Relaxed point defects in Sm4PdO7 (P-1)

Each is one defect in a periodic cell, named by the atoms that it adds and removes. Nearby atoms may have rearranged, and its site needn't be the most stable one. Unless it was free, the lattice is the bulk crystal's, which may come from another functional.

One O vacancy (O55Pd8Sm32, charge +2), loosely relaxed in r2SCAN:
95
Lattice="7.5911 7.1661 0.0038 -8.5989 4.5982 -7.0005 -3.6701 9.7363 6.9988" pbc="T T T"
Pd -1.044 11.721 -6.983
O -6.783 7.792 -6.176
Sm -2.327 7.954 -5.571
O -3.879 9.867 -5.615
O -0.115 11.886 -5.162
Sm -6.154 9.739 -5.11
Sm -2.516 11.396 -4.3
O -8.325 9.47 -4.23
O -1.347 9.463 -4.143
O -5.349 5.512 -3.692
O -4.671 12.454 -3.653
Pd -7.354 5.895 -3.519
Pd -0.544 5.933 -3.507
O -2.539 6.532 -3.501
O -1.746 13.52 -3.419
O -5.637 9.366 -2.88
O 1.215 9.449 -2.782
Sm -3.924 14.591 -2.66
Sm 2.232 7.408 -2.634
Sm -4.596 7.395 -2.511
O -3.241 4.007 -2.083
O -9.387 11.096 -2.113
O -2.546 11.092 -2.042
Sm -1.827 2.161 -1.92
Sm -7.954 9.276 -1.896
O -7.093 6.988 -1.81
O -0.216 6.996 -1.794
Sm -1.038 9.311 -1.842
O -6.391 14.178 -1.829
Sm -4.782 11.093 -1.497
Sm 2.098 11.125 -1.497
Sm -4.027 18.28 -1.535
O -2.991 8.208 -1.187
O 3.811 8.25 -1.195
O -2.327 15.394 -1.238
Sm -8.34 12.866 -1.079
Sm -2.157 5.757 -0.979
Sm -1.511 12.932 -1.015
O -6.204 18.296 -0.776
O -6.993 11.079 -0.724
O -0.104 11.149 -0.672
O -0.794 3.878 -0.607
O -4.657 5.979 -0.622
O -4.015 13.133 -0.604
O -10.726 13.177 -0.589
O 2.267 5.911 -0.493
Pd -6.157 7.196 0.002
Pd 0.748 7.169 0.005
Pd -5.477 14.409 -0.011
O -0.716 8.428 0.591
O -0.05 15.59 0.584
O -7.029 15.688 0.601
O 5.993 8.222 0.686
O -4.569 10.403 0.667
O 2.331 10.469 0.674
O -3.857 17.588 0.677
Sm -9.437 15.443 0.842
Sm -3.177 8.594 1.026
Sm 3.667 8.717 1.006
Sm -2.475 15.714 1.011
O -2.396 6.179 1.207
O -8.469 13.237 1.196
O -1.681 13.334 1.22
Sm -0.568 3.101 1.539
Sm -6.783 10.428 1.497
Sm 0.086 10.445 1.51
O 1.722 7.367 1.78
O 2.385 14.545 1.807
O -4.515 14.56 1.798
Sm -3.625 12.221 1.876
Sm 3.279 12.249 1.907
Sm -2.838 19.305 1.917
O -2.143 10.421 2.06
O 4.785 10.436 2.069
O -1.432 17.505 2.098
Sm -0.782 6.908 2.633
Sm -6.886 14.14 2.639
Sm -0.043 14.107 2.655
O -5.849 12.093 2.8
O 1.031 12.109 2.793
O -2.946 7.908 3.445
Pd 1.97 8.447 3.48
O 0.007 8.98 3.542
O -2.269 15.055 3.52
Pd 2.674 15.634 3.509
O 0.721 16.191 3.558
O -3.269 12.027 4.19
O 3.644 12.007 4.188
Sm -2.223 10.012 4.305
O -0.035 13.752 4.919
Sm 1.388 11.912 5.098
O -4.632 9.57 5.202
Sm -2.24 13.594 5.532
O -0.658 10.937 5.648
Sm 0.989 15.482 6.039

One Sm vacancy (O56Pd8Sm31, charge -3), loosely relaxed in r2SCAN:
95
Lattice="7.5911 7.1661 0.0038 -8.5989 4.5982 -7.0005 -3.6701 9.7363 6.9988" pbc="T T T"
Pd -8.562 4.615 -6.974
O -4.147 10.84 -5.82
Sm -6.041 9.615 -5.105
O -0.217 11.779 -5.091
O -4.394 8.117 -4.763
Sm -2.477 11.436 -4.354
O -1.42 9.396 -4.187
O -8.336 9.508 -4.157
Pd -7.327 5.847 -3.573
O -5.396 5.247 -3.481
O -4.659 12.507 -3.532
O -1.733 13.546 -3.482
O -2.466 6.381 -3.442
O -5.758 9.443 -2.753
O 1.148 9.401 -2.788
Sm -4.686 7.416 -2.707
Sm -3.91 14.601 -2.675
Sm 2.193 7.381 -2.626
O -3.282 3.964 -2.095
O -2.518 11.071 -2.095
O -9.413 11.176 -2.062
Sm -1.818 2.195 -1.912
Sm -1.084 9.282 -1.882
Sm -7.942 9.363 -1.87
O -7.067 6.997 -1.85
O -0.247 6.959 -1.805
O -6.309 14.16 -1.835
Sm -4.77 11.085 -1.493
Sm 2.089 11.063 -1.493
Sm -4.064 18.298 -1.496
O -2.294 15.37 -1.253
O -3.081 8.213 -1.229
O 3.801 8.282 -1.228
Sm -1.47 12.921 -1.07
Sm -2.263 5.753 -1.021
Sm -8.396 13.095 -0.972
O -6.97 11.198 -0.776
O -0.867 3.952 -0.686
O -0.128 11.09 -0.675
O 2.213 5.94 -0.626
O -3.833 13.05 -0.606
O -6.261 18.323 -0.628
O -4.678 5.894 -0.541
O -10.755 13.091 -0.533
Pd -6.144 7.199 -0.015
Pd 0.717 7.158 -0.004
Pd -5.341 14.285 -0.018
O -6.822 15.467 0.543
O -0.776 8.41 0.57
O 6.119 8.419 0.581
O -0.01 15.666 0.558
O -3.783 17.536 0.635
O 1.564 3.39 0.728
O -4.604 10.403 0.698
O 2.3 10.381 0.717
Sm -3.211 8.567 1.009
Sm 3.727 8.574 1.029
Sm -2.436 15.684 0.999
O -2.406 6.159 1.218
O -1.583 13.273 1.202
O -8.265 12.721 1.262
Sm -6.926 10.654 1.446
Sm -0.531 3.191 1.501
Sm 0.09 10.413 1.524
Sm -6.029 17.458 1.514
O 1.684 7.338 1.791
O -4.388 14.505 1.774
O 2.375 14.516 1.82
Sm -3.603 12.196 1.868
Sm 3.25 12.191 1.895
Sm -2.878 19.318 1.872
O -2.161 10.385 2.062
O 4.741 10.419 2.081
O -1.505 17.433 2.14
Sm -7.066 14.14 2.58
Sm -0.776 6.902 2.663
Sm -0.004 14.115 2.656
O 1.03 12.083 2.815
O -5.821 12.155 2.796
O -2.957 7.916 3.443
Pd 1.967 8.435 3.487
Pd -4.92 8.496 3.487
O 0.005 8.952 3.46
O -2.209 15.014 3.473
Pd -4.17 15.558 3.507
O 0.717 16.223 3.552
O -3.256 12.019 4.187
O 3.622 12.022 4.217
Sm -2.211 10.015 4.341
O -0.033 13.733 4.913
O -4.605 9.591 5.191
Sm 1.332 11.879 5.206
O -0.541 10.74 5.541
Sm -2.242 13.59 5.578
Sm 0.986 15.545 5.991

One Sm vacancy (O56Pd8Sm31, charge -2, atomic moments summing to 0.9 μB), loosely relaxed in r2SCAN:
95
Lattice="7.5911 7.1661 0.0038 -8.5989 4.5982 -7.0005 -3.6701 9.7363 6.9988" pbc="T T T"
Pd -8.562 4.614 -6.964
O -4.151 10.842 -5.816
Sm -2.357 7.739 -5.479
Sm -6.048 9.61 -5.108
O -0.194 11.796 -5.104
O -4.395 8.12 -4.766
Sm -2.495 11.444 -4.35
O -1.418 9.417 -4.199
O -8.342 9.512 -4.163
Pd -7.325 5.842 -3.583
O -5.402 5.253 -3.483
O -4.675 12.506 -3.525
O -1.724 13.545 -3.489
O -2.464 6.389 -3.448
O -5.761 9.433 -2.751
O 1.147 9.403 -2.79
Sm -4.671 7.418 -2.71
Sm -3.908 14.602 -2.68
Sm 2.196 7.383 -2.625
O -3.282 3.968 -2.098
O -2.522 11.08 -2.095
O -9.412 11.176 -2.065
Sm -1.822 2.195 -1.911
O -7.063 6.98 -1.863
Sm -1.083 9.286 -1.885
Sm -7.944 9.36 -1.876
O -0.245 6.961 -1.803
O -6.308 14.16 -1.837
Sm -4.772 11.059 -1.49
Sm 2.092 11.059 -1.488
Sm -4.064 18.3 -1.496
O -2.292 15.357 -1.253
O -3.079 8.223 -1.228
O 3.804 8.283 -1.227
Sm -1.477 12.923 -1.068
Sm -2.263 5.76 -1.021
Sm -8.39 13.06 -0.969
O -6.967 11.188 -0.772
O -0.876 3.955 -0.686
O -0.13 11.098 -0.683
O 2.212 5.947 -0.619
O -3.86 13.056 -0.605
O -6.259 18.325 -0.631
O -4.677 5.895 -0.541
O -10.756 13.097 -0.524
Pd -6.147 7.195 -0.021
Pd 0.716 7.166 -0.001
Pd -5.347 14.28 -0.016
O -6.803 15.473 0.53
O -0.77 8.419 0.576
O 6.126 8.414 0.577
O -0.01 15.66 0.551
O -3.783 17.532 0.633
O 1.559 3.381 0.721
O -4.598 10.404 0.704
O 2.296 10.381 0.718
Sm -3.208 8.569 1.011
Sm 3.72 8.575 1.022
Sm -2.434 15.683 1.004
O -2.403 6.157 1.222
O -1.591 13.268 1.199
O -8.257 12.726 1.266
Sm -0.54 3.205 1.495
Sm 0.087 10.433 1.511
Sm -6.918 10.646 1.453
O 1.68 7.341 1.798
O -4.395 14.505 1.775
O 2.368 14.522 1.815
Sm -3.601 12.194 1.883
Sm 3.25 12.191 1.89
Sm -2.865 19.304 1.874
O -2.159 10.382 2.073
O 4.737 10.412 2.08
O -1.498 17.432 2.14
Sm -7.058 14.137 2.593
Sm -0.779 6.905 2.658
Sm -0.015 14.118 2.659
O 1.031 12.089 2.815
O -5.817 12.156 2.8
O -2.96 7.915 3.443
Pd 1.964 8.439 3.49
Pd -4.923 8.488 3.493
O 0.02 8.967 3.472
O -2.215 15.018 3.472
Pd -4.173 15.564 3.506
O 0.718 16.216 3.56
O -3.251 12.01 4.201
O 3.625 12.02 4.219
Sm -2.224 10.002 4.338
O -0.045 13.72 4.918
O -4.59 9.581 5.2
Sm 1.355 11.894 5.188
O -0.511 10.7 5.531
Sm -2.263 13.616 5.576
Sm 0.974 15.537 5.992

One Pd vacancy (O56Pd7Sm32, charge -2), loosely relaxed in r2SCAN:
95
Lattice="7.5911 7.1661 0.0038 -8.5989 4.5982 -7.0005 -3.6701 9.7363 6.9988" pbc="T T T"
Sm -5.738 5.925 -5.834
O -4.077 10.714 -5.764
Sm -2.404 7.841 -5.476
O -0.156 11.923 -5.276
Sm -6.044 9.625 -5.11
O -4.63 7.814 -4.893
Sm -2.395 11.566 -4.357
O -8.292 9.49 -4.196
O -1.426 9.477 -4.185
O -5.209 5.29 -3.584
O -4.72 12.515 -3.556
O -2.421 6.417 -3.442
O -1.932 13.641 -3.415
O 1.151 9.442 -2.804
O -5.716 9.455 -2.815
Sm 2.215 7.434 -2.655
Sm -3.931 14.577 -2.672
Sm -4.745 7.367 -2.64
O -9.39 11.113 -2.092
O -2.512 11.117 -2.105
O -3.245 3.93 -2.033
Sm -1.784 2.16 -1.859
Sm -7.914 9.305 -1.883
Sm -1.095 9.308 -1.89
O -0.208 6.985 -1.808
O -6.396 14.162 -1.795
O -6.985 7.011 -1.723
Sm 2.051 11.201 -1.588
Sm -4.738 11.091 -1.522
Sm -4.036 18.223 -1.496
O -3.063 8.219 -1.234
O 3.84 8.192 -1.232
Sm -1.403 13.008 -1.167
O -2.321 15.44 -1.223
Sm -2.224 5.757 -1.004
Sm -8.378 12.947 -1.012
O -6.975 11.128 -0.694
O -0.129 11.13 -0.727
O -6.26 18.287 -0.665
O -0.828 3.953 -0.633
O -4.644 5.942 -0.55
O 2.221 5.921 -0.572
O -10.78 13.056 -0.622
O -3.922 13.097 -0.612
Pd 0.729 7.167 0.001
Pd -5.406 14.334 0
Pd -6.12 7.222 0.053
O -0.763 8.413 0.573
O 6.101 8.39 0.551
O 2.286 10.381 0.636
O -6.89 15.571 0.613
O -0.03 15.613 0.623
O 1.587 3.204 0.729
O -4.552 10.381 0.666
O -3.837 17.54 0.692
Sm -3.191 8.541 1.015
Sm 3.683 8.577 1.006
Sm -2.434 15.721 1.011
O -2.384 6.144 1.234
O -8.487 13.224 1.223
O -1.613 13.288 1.162
Sm -6.777 10.449 1.495
Sm 0.082 10.425 1.453
Sm -0.594 3.13 1.591
O 1.666 7.349 1.81
Sm -3.57 12.192 1.837
O -4.415 14.507 1.794
Sm 3.241 12.174 1.862
O 2.422 14.473 1.87
Sm -2.898 19.362 1.882
O 4.702 10.405 2.036
O -2.151 10.38 2.067
O -1.423 17.555 2.091
Sm -0.758 6.9 2.656
Sm -6.878 14.09 2.672
Sm -0.038 14.068 2.658
O 0.997 12.037 2.818
O -5.799 12.051 2.817
O -2.929 7.917 3.468
Pd -4.902 8.452 3.498
Pd 1.932 8.471 3.497
O -0.037 9.009 3.533
O -2.175 15.061 3.467
Pd -4.144 15.599 3.504
O 0.716 16.154 3.533
O -3.209 12.033 4.183
O 3.587 12.018 4.185
Sm -2.174 10.002 4.341
O -0.061 13.69 4.932
O -4.636 9.597 5.131
Sm 1.357 11.878 5.164
Sm -2.295 13.645 5.547
O -0.599 10.782 5.838
Sm 0.978 15.529 5.987
Pd 3.908 16.848 6.948

One interstitial O atom (O57Pd8Sm32, charge -1, atomic moments summing to 0.9 μB), loosely relaxed in r2SCAN:
97
Lattice="7.5911 7.1661 0.0038 -8.5989 4.5982 -7.0005 -3.6701 9.7363 6.9988" pbc="T T T"
Sm -5.683 5.941 -6.026
O -4.147 10.756 -5.872
Sm -2.485 7.972 -5.426
O -0.066 11.947 -5.197
Sm -6.057 9.585 -5.136
O -4.728 7.701 -5.014
Sm -2.533 11.474 -4.319
O -8.321 9.485 -4.212
O -1.297 9.548 -4.186
O -5.403 5.324 -3.553
Pd -7.368 5.882 -3.504
Pd -0.518 5.903 -3.506
O -2.479 6.461 -3.463
O -3.611 9.489 -3.48
O -4.668 12.474 -3.544
Pd -6.629 13.029 -3.501
O -1.743 13.605 -3.453
O -5.865 9.377 -2.823
O 1.172 9.446 -2.796
Sm 2.207 7.447 -2.669
Sm -4.617 7.454 -2.685
Sm -3.932 14.561 -2.638
O -3.254 3.972 -2.108
O -9.415 11.108 -2.069
O -2.408 11.23 -1.992
Sm -1.816 2.171 -1.901
Sm -7.977 9.305 -1.875
Sm -1.083 9.347 -1.866
O -7.081 6.984 -1.809
O -0.229 7.014 -1.814
O -6.35 14.172 -1.824
Sm -4.654 10.951 -1.586
Sm 2.096 11.108 -1.504
Sm -4.062 18.264 -1.459
O 3.814 8.25 -1.254
O -2.347 15.379 -1.202
O -3.001 8.182 -1.138
Sm -2.242 5.793 -1.008
Sm -8.339 12.924 -1.042
Sm -1.462 12.991 -0.977
O -0.873 3.962 -0.686
O -6.955 11.107 -0.726
O -6.279 18.334 -0.662
O -4.637 5.923 -0.581
O 2.2 5.939 -0.633
O -0.083 11.131 -0.633
O -3.958 13.037 -0.591
O -10.778 13.102 -0.576
Pd -6.123 7.164 -0.01
Pd 0.728 7.167 -0.005
Pd 7.575 7.168 0.004
Pd -5.407 14.332 -0.004
O 1.541 3.204 0.63
O -0.746 8.396 0.621
O 6.09 8.411 0.57
O -6.855 15.627 0.582
O -0.04 15.564 0.57
O -4.539 10.332 0.654
O 2.327 10.372 0.682
O -3.865 17.556 0.716
Sm 3.697 8.54 1
Sm -2.478 15.741 1.036
Sm -3.16 8.537 1.056
O -2.366 6.09 1.246
O -8.472 13.287 1.195
O -1.662 13.292 1.26
Sm -6.755 10.404 1.448
Sm -0.64 3.221 1.499
Sm 0.119 10.381 1.513
O 1.681 7.319 1.807
Sm -3.613 12.168 1.834
O -4.467 14.494 1.817
O 2.398 14.487 1.82
Sm 3.269 12.162 1.897
Sm -2.847 19.361 1.868
O -2.132 10.386 2.088
O 4.71 10.363 2.101
O -1.405 17.559 2.058
Sm -6.885 14.105 2.628
Sm -0.026 14.063 2.647
Sm -0.753 6.886 2.66
O -5.841 12.061 2.774
O 1.039 12.052 2.816
O -2.221 15.104 3.442
O -2.94 7.907 3.479
Pd -4.905 8.452 3.494
O 0.72 16.162 3.515
O 0.002 8.965 3.551
O -3.257 12.017 4.178
O 3.622 12.007 4.219
Sm -2.193 10.005 4.345
O -0.085 13.682 4.904
O -4.616 9.581 5.172
Sm 1.394 11.899 5.158
Sm -2.335 13.688 5.481
O -0.557 10.777 5.735
Sm 0.942 15.53 5.934

One interstitial Sm atom (O56Pd8Sm33, charge +3), loosely relaxed in r2SCAN:
97
Lattice="7.5911 7.1661 0.0038 -8.5989 4.5982 -7.0005 -3.6701 9.7363 6.9988" pbc="T T T"
O -3.921 10.909 -5.925
Sm -5.452 6.133 -5.822
O -7.599 5.006 -5.411
Sm -2.289 7.778 -5.416
Sm -6.027 9.712 -5.063
O -4.494 7.982 -4.833
O -1.419 9.755 -4.446
O -8.221 9.539 -4.19
Sm -2.626 11.708 -4.143
Pd -7.395 5.948 -3.568
O -5.424 5.41 -3.539
Pd -0.515 5.868 -3.488
O -2.476 6.407 -3.455
O -4.772 12.435 -3.527
O -1.77 13.7 -3.396
O 1.106 9.467 -2.796
Sm 2.141 7.463 -2.662
O -5.739 9.455 -2.741
Sm -4.663 7.478 -2.607
Sm -4 14.555 -2.63
O -9.307 11.141 -2.17
O -3.317 3.917 -2.089
O -2.598 11.115 -2.038
Sm -1.865 2.1 -1.863
Sm -7.969 9.303 -1.889
Sm -1.113 9.332 -1.898
O -0.235 7.025 -1.831
O -6.424 14.135 -1.762
O 0.429 14.116 -1.812
Sm 1.306 4.047 -1.459
Sm -4.883 11.132 -1.462
Sm 2.035 11.162 -1.506
Sm -3.818 17.88 -1.479
O 3.802 8.171 -1.266
O -3.027 8.21 -1.242
O -2.57 15.731 -1.25
Sm -2.265 5.761 -1.02
Sm -8.403 12.894 -0.961
Sm -1.487 12.903 -0.979
O -0.876 4 -0.767
O -0.198 11.089 -0.681
O -4.622 5.931 -0.565
O 2.189 6.003 -0.558
O -7.043 11.082 -0.609
O -10.771 12.796 -0.563
O -6.153 18.459 -0.611
O -3.919 13.105 -0.528
Pd 0.775 1.383 -0.318
Pd 0.666 7.201 -0.007
Pd -5.421 14.349 0.015
Pd 1.413 14.27 -0.026
Sm -5.187 20.549 0.18
O 6.415 8.521 0.37
O -0.104 15.492 0.544
O -6.886 15.652 0.513
O -0.855 8.388 0.581
O 2.239 10.385 0.65
O -4.558 10.37 0.663
O 1.657 3.405 0.757
O -3.796 17.521 0.8
Sm 3.571 8.539 0.951
Sm -3.244 8.568 0.982
Sm -2.45 15.705 1.048
O -1.661 13.194 1.247
O -2.157 5.658 1.266
O -8.452 13.349 1.271
Sm -0.783 3.511 1.471
Sm -6.755 10.297 1.531
Sm 0.034 10.391 1.518
O 2.393 14.403 1.717
O 1.625 7.407 1.796
Sm -3.628 12.142 1.83
O -4.478 14.483 1.834
Sm 3.247 12.115 1.877
Sm -2.723 19.372 1.915
O 4.636 10.205 2.102
O -2.23 10.354 2.137
O -1.386 17.554 2.1
Sm -0.751 6.892 2.619
Sm -0.06 13.978 2.631
Sm -6.83 14.012 2.689
O -5.768 12.001 2.811
O 1.008 11.999 2.824
O -3.007 7.704 3.325
Pd 2.608 15.476 3.416
Pd 1.892 8.466 3.526
O -2.224 15.058 3.466
O 0.648 16.056 3.495
O -0.048 9.051 3.599
O 3.493 11.915 4.2
Sm -2.271 9.706 4.305
O -3.207 11.772 4.661
O -0.127 13.584 4.916
Sm 1.36 11.864 5.126
O 2.884 16.527 5.068
Sm 0.743 15.457 5.82
O -0.913 10.776 5.966

One interstitial Sm atom (O56Pd8Sm33, charge +4, atomic moments summing to 0.9 μB), loosely relaxed in r2SCAN:
97
Lattice="7.5911 7.1661 0.0038 -8.5989 4.5982 -7.0005 -3.6701 9.7363 6.9988" pbc="T T T"
O -3.928 10.91 -5.918
Sm -5.391 6.059 -5.799
O -7.585 5.013 -5.399
Sm -2.282 7.765 -5.408
Sm -6.032 9.688 -5.081
O -4.521 7.962 -4.865
O -1.423 9.759 -4.452
O -8.204 9.519 -4.229
Sm -2.633 11.718 -4.132
Pd -7.391 5.962 -3.568
O -5.423 5.404 -3.524
Pd -0.519 5.88 -3.495
O -2.483 6.401 -3.455
O -4.778 12.438 -3.525
O -1.768 13.714 -3.397
O -5.74 9.461 -2.779
O 1.105 9.468 -2.794
Sm 2.142 7.475 -2.659
Sm -4.665 7.478 -2.609
Sm -4.01 14.561 -2.623
O -9.304 11.141 -2.179
O -3.319 3.905 -2.081
O -2.597 11.117 -2.035
Sm -1.873 2.087 -1.853
Sm -7.968 9.299 -1.897
Sm -1.113 9.334 -1.892
O -7.151 6.953 -1.817
O -0.229 7.018 -1.828
O -6.429 14.141 -1.763
Sm 1.27 4.085 -1.533
Sm -4.885 11.125 -1.474
Sm 2.029 11.17 -1.5
Sm -3.818 17.895 -1.495
O -2.576 15.751 -1.258
O 3.802 8.149 -1.247
O -3.029 8.21 -1.248
Sm -2.269 5.761 -1.017
Sm -8.392 12.886 -0.965
Sm -1.48 12.91 -0.984
O -0.883 3.993 -0.766
O -0.2 11.094 -0.679
O -4.621 5.937 -0.553
O -7.045 11.076 -0.617
O -10.785 12.859 -0.584
O -6.165 18.463 -0.601
O 2.176 5.955 -0.517
O -3.919 13.1 -0.538
Pd 0.816 1.403 -0.269
Pd 0.666 7.188 0.002
Pd -5.417 14.346 0.01
Pd 1.418 14.285 -0.023
Sm -5.21 20.499 0.211
O 6.461 8.508 0.38
O -0.103 15.507 0.534
O -6.866 15.649 0.508
O -0.85 8.387 0.58
O -4.56 10.371 0.648
O 1.587 3.237 0.691
O 2.231 10.388 0.654
O -3.792 17.556 0.79
Sm 3.54 8.534 0.965
Sm -3.247 8.574 0.975
Sm -2.446 15.722 1.035
O -1.664 13.224 1.237
O -2.157 5.644 1.274
O -8.437 13.349 1.275
Sm -0.843 3.521 1.477
Sm -6.746 10.291 1.528
Sm 0.035 10.398 1.514
O 2.392 14.428 1.73
O 1.619 7.385 1.812
Sm -3.63 12.156 1.782
O -4.475 14.494 1.827
Sm 3.235 12.128 1.876
Sm -2.714 19.374 1.928
O 4.612 10.2 2.105
O -2.234 10.371 2.132
O -1.379 17.562 2.108
Sm -0.748 6.891 2.609
Sm -0.053 13.989 2.62
Sm -6.803 13.988 2.706
O -5.736 11.992 2.826
O 1.006 12.008 2.823
O -2.996 7.72 3.321
Pd 2.626 15.496 3.434
Pd 1.888 8.466 3.531
O -2.225 15.079 3.455
O 0.663 16.064 3.505
O -0.05 9.055 3.603
O 3.489 11.928 4.204
Sm -2.246 9.707 4.285
O -3.189 11.759 4.733
O -0.149 13.589 4.909
Sm 1.352 11.873 5.125
O 2.901 16.533 5.106
Sm 0.733 15.454 5.822
O -0.904 10.789 5.981

One interstitial Pd atom (O56Pd9Sm32, charge +2), loosely relaxed in r2SCAN:
97
Lattice="7.5911 7.1661 0.0038 -8.5989 4.5982 -7.0005 -3.6701 9.7363 6.9988" pbc="T T T"
Sm -5.657 5.736 -5.976
O -4.154 10.872 -5.78
O -0.105 11.912 -5.164
O -4.571 7.861 -5.011
Sm -6.085 9.824 -5.025
Sm -2.494 11.489 -4.338
O -1.465 9.448 -4.207
O -8.285 9.526 -4.216
O -5.387 5.353 -3.559
Pd -7.36 5.891 -3.501
Pd -0.506 5.89 -3.498
O -4.674 12.531 -3.548
O -1.729 13.585 -3.459
O -2.484 6.39 -3.425
O -5.693 9.46 -2.815
O 1.138 9.481 -2.82
Sm -4.652 7.442 -2.667
Sm 2.205 7.499 -2.683
Sm -3.893 14.589 -2.637
O -9.483 11.076 -2.091
O -2.536 11.127 -2.085
O -3.246 3.967 -2.047
Sm -1.777 2.208 -1.864
Sm -7.954 9.299 -1.885
Sm -1.092 9.336 -1.875
O -7.058 7.017 -1.827
O -0.235 7.011 -1.824
O -6.342 14.084 -1.771
Sm 1.221 4.12 -1.573
Sm -4.77 11.118 -1.478
Sm 2.091 11.119 -1.488
Sm -4.079 18.297 -1.523
O -3.063 8.235 -1.244
O 3.84 8.286 -1.233
O -2.277 15.35 -1.232
Sm -2.258 5.815 -0.994
Sm -8.394 12.87 -1.035
Sm -1.489 12.94 -1.001
O 2.226 6.056 -0.658
O -7.01 11.078 -0.697
O -0.118 11.126 -0.675
O -0.845 3.997 -0.614
O -4.653 5.963 -0.623
O -3.885 13.093 -0.573
O -6.504 18.204 -0.556
O -10.803 13.077 -0.55
Pd -0.003 0.008 0
Pd 3.794 3.588 0.002
Pd -6.138 7.175 -0.001
Pd 0.716 7.233 -0.033
Pd -5.397 14.284 0.035
O 1.824 3.313 0.561
O -0.797 8.423 0.577
O 6.121 8.442 0.553
O -0.03 15.556 0.625
O -3.836 17.523 0.618
O -4.565 10.393 0.682
O 2.329 10.441 0.701
O -6.907 15.462 0.659
Sm -3.193 8.579 1.005
Sm 3.714 8.65 1.038
Sm -2.425 15.702 0.998
O -2.408 6.171 1.235
O -8.521 13.233 1.236
O -1.62 13.286 1.247
Sm -0.6 3.222 1.526
Sm -6.775 10.401 1.493
Sm 0.089 10.399 1.485
Sm -5.902 17.395 1.577
O 1.665 7.433 1.77
O -4.448 14.507 1.827
O 2.373 14.5 1.831
Sm -3.589 12.184 1.879
Sm 3.273 12.218 1.892
Sm -2.903 19.312 1.867
O -1.437 17.552 2.049
O -2.146 10.391 2.088
O 4.803 10.442 2.096
Sm -0.79 6.927 2.642
Sm -6.886 14.022 2.686
Sm -0.03 14.074 2.673
O -5.819 12.039 2.824
O 1.011 12.057 2.822
O -2.198 15.129 3.43
O -2.953 7.932 3.462
Pd 1.96 8.457 3.501
O -0.004 8.982 3.55
Pd 2.677 15.626 3.504
O 0.705 16.165 3.56
O 3.601 11.991 4.223
O -3.216 12.068 4.211
Sm -2.187 10.027 4.34
Sm 1.401 11.691 5.033
O -0.11 13.657 5.016
O -4.576 9.608 5.165
O -0.528 10.64 5.781
Sm 0.976 15.782 5.976

O in place of one Sm atom (O57Pd8Sm31, charge +1), loosely relaxed in r2SCAN:
96
Lattice="7.5911 7.1661 0.0038 -8.5989 4.5982 -7.0005 -3.6701 9.7363 6.9988" pbc="T T T"
Pd -1.03 11.731 -6.953
Sm -5.649 5.976 -5.991
O -4.116 10.626 -5.77
Sm -2.385 7.882 -5.482
O -0.048 11.937 -5.185
Sm -6.087 9.58 -5.09
O -4.594 7.766 -4.945
Sm -2.711 11.475 -4.266
O -8.359 9.451 -4.224
O -1.526 9.531 -4.079
O -4.66 12.625 -3.704
O -5.426 5.356 -3.54
O -2.448 6.392 -3.483
Pd 0.189 13.003 -3.477
O -1.803 13.466 -3.376
O -5.819 9.312 -2.887
O 1.14 9.405 -2.791
Sm -4.66 7.47 -2.655
Sm -3.938 14.61 -2.724
Sm 2.238 7.414 -2.646
O -3.299 3.898 -2.12
O -9.427 11.109 -2.114
Sm -1.811 2.119 -1.925
Sm -7.861 9.366 -1.876
O -7.099 6.949 -1.784
O -0.211 6.953 -1.796
Sm -1.048 9.186 -1.839
O -6.348 14.197 -1.838
O -2.855 11.013 -1.633
Sm 2.039 11.126 -1.524
Sm -4.051 18.284 -1.505
O -2.953 8.072 -1.226
O 3.856 8.192 -1.239
O -2.316 15.354 -1.21
O -4.187 11.109 -1.107
Sm -2.255 5.713 -1.043
Sm -8.358 12.91 -1.037
Sm -1.456 13.033 -0.962
O -0.871 3.881 -0.678
O -0.215 11.101 -0.739
O -6.261 18.281 -0.675
O -4.66 5.909 -0.577
O 2.21 5.924 -0.61
O -7.173 11.104 -0.578
O -10.78 13.113 -0.586
O -3.891 13.297 -0.563
Pd -6.131 7.166 0
Pd 0.743 7.153 0.006
Pd -5.401 14.342 -0.033
O -4.268 10.536 0.202
O -0.73 8.415 0.593
O -6.837 15.554 0.551
O -0.031 15.563 0.587
O 1.575 3.184 0.672
O 6.061 8.305 0.696
O 2.257 10.403 0.654
O -3.82 17.594 0.714
Sm -3.097 8.47 0.978
Sm 3.644 8.606 0.988
Sm -2.438 15.788 1.021
O -2.385 6.187 1.191
O -8.512 13.313 1.232
O -1.624 13.291 1.25
Sm -6.824 10.426 1.444
Sm -0.619 3.158 1.494
Sm 0.068 10.421 1.501
O 1.668 7.317 1.816
O -5.154 7.414 1.773
O -4.445 14.526 1.79
Sm -3.539 12.249 1.906
Sm 3.255 12.207 1.856
Sm -2.871 19.389 1.905
O 4.726 10.45 2.01
O -2.209 10.37 2.061
O -1.377 17.589 2.089
Sm -6.885 14.061 2.646
Sm -0.74 6.877 2.658
O -5.771 12.045 2.728
Sm -0.014 14.111 2.67
O 1.027 12.091 2.779
O -2.194 15.082 3.426
O -2.942 7.919 3.453
Pd 1.977 8.446 3.49
Pd -4.891 8.496 3.48
O -0.004 8.99 3.542
Pd -4.161 15.612 3.487
O 0.734 16.181 3.544
O -3.231 12.021 4.168
O 3.618 12.035 4.173
Sm -2.18 9.991 4.35
O -0.068 13.707 4.913
Sm 1.381 11.905 5.096
O -4.603 9.563 5.203
Sm -2.298 13.654 5.514
O -0.581 10.837 5.762
Sm 0.961 15.509 5.998
